Relaxed point defects in TaAsO5 (Cmc21)

Each is one defect in a periodic cell, named by the atoms that it adds and removes. Nearby atoms may have rearranged, and its site needn't be the most stable one. Unless it was free, the lattice is the bulk crystal's, which may come from another functional.

One O vacancy (As12O59Ta12), relaxed in r2SCAN:
83
Lattice="0 0 10.8621 -9.9428 -6.0651 0 19.8855 0 0" pbc="T T T"
Ta -3.322 -4.772 0.017
Ta 3.322 -4.772 0.017
O -5.324 -4.722 0.01
O 5.324 -4.722 0.01
O -1.34 -4.675 0.052
O 1.34 -4.675 0.052
O 8.02 -4.549 0.175
O 11.865 -4.549 0.175
O -3.358 -3.059 1.101
O 3.358 -3.059 1.101
O 0 -2.503 1.097
O 6.512 -2.478 1.065
O 13.373 -2.478 1.065
O -3.31 -5.836 1.567
O 3.31 -5.836 1.567
O 9.943 -5.831 1.562
As 9.943 -2.615 2.384
As -3.347 -2.366 2.624
As 3.347 -2.366 2.624
O 8.609 -1.503 2.647
O 11.277 -1.503 2.647
O -1.977 -1.393 2.749
O 1.977 -1.393 2.749
Ta 0 -1.292 2.726
Ta 6.696 -1.306 2.709
Ta 13.189 -1.306 2.709
O 4.667 -1.361 2.802
O 15.218 -1.361 2.802
O -3.308 -3.542 3.818
O 3.308 -3.542 3.818
O 0 -3.013 3.802
O 6.626 -3.02 3.803
O 13.26 -3.02 3.803
O 9.943 -3.448 3.93
O 0 -0.188 4.257
O 6.676 -0.224 4.273
O 13.21 -0.224 4.273
As 0 -3.735 5.301
As 6.629 -3.678 5.334
As 13.256 -3.678 5.334
Ta -3.327 -4.778 5.408
Ta 3.327 -4.778 5.408
Ta 9.943 -4.708 5.389
O -5.295 -4.691 5.467
O -1.337 -4.716 5.47
O 1.337 -4.716 5.47
O 5.295 -4.691 5.467
O 7.962 -4.683 5.5
O 11.924 -4.683 5.5
O -3.306 -3.066 6.523
O 3.306 -3.066 6.523
O 0 -2.573 6.516
O 6.616 -2.512 6.53
O 13.27 -2.512 6.53
O 9.943 -3.178 6.718
O 9.943 -5.908 6.946
O -3.331 -5.845 6.986
O 3.331 -5.845 6.986
As -3.313 -2.397 8.049
As 3.313 -2.397 8.049
Ta 0 -1.337 8.031
As 9.943 -2.333 8.146
Ta 6.619 -1.275 8.142
Ta 13.267 -1.275 8.142
O -1.974 -1.389 8.178
O 1.974 -1.389 8.178
O 4.647 -1.39 8.206
O 15.238 -1.39 8.206
O 8.605 -1.328 8.186
O 11.281 -1.328 8.186
O 0 -2.985 9.25
O 6.679 -3.026 9.216
O 13.206 -3.026 9.216
O -3.318 -3.547 9.255
O 3.318 -3.547 9.255
O 9.943 -3.323 9.51
O 0 -0.18 9.656
O 6.621 -0.217 9.711
O 13.265 -0.217 9.711
Ta 9.943 -4.859 10.808
As 0 -3.671 10.765
As 6.61 -3.653 10.757
As 13.275 -3.653 10.757
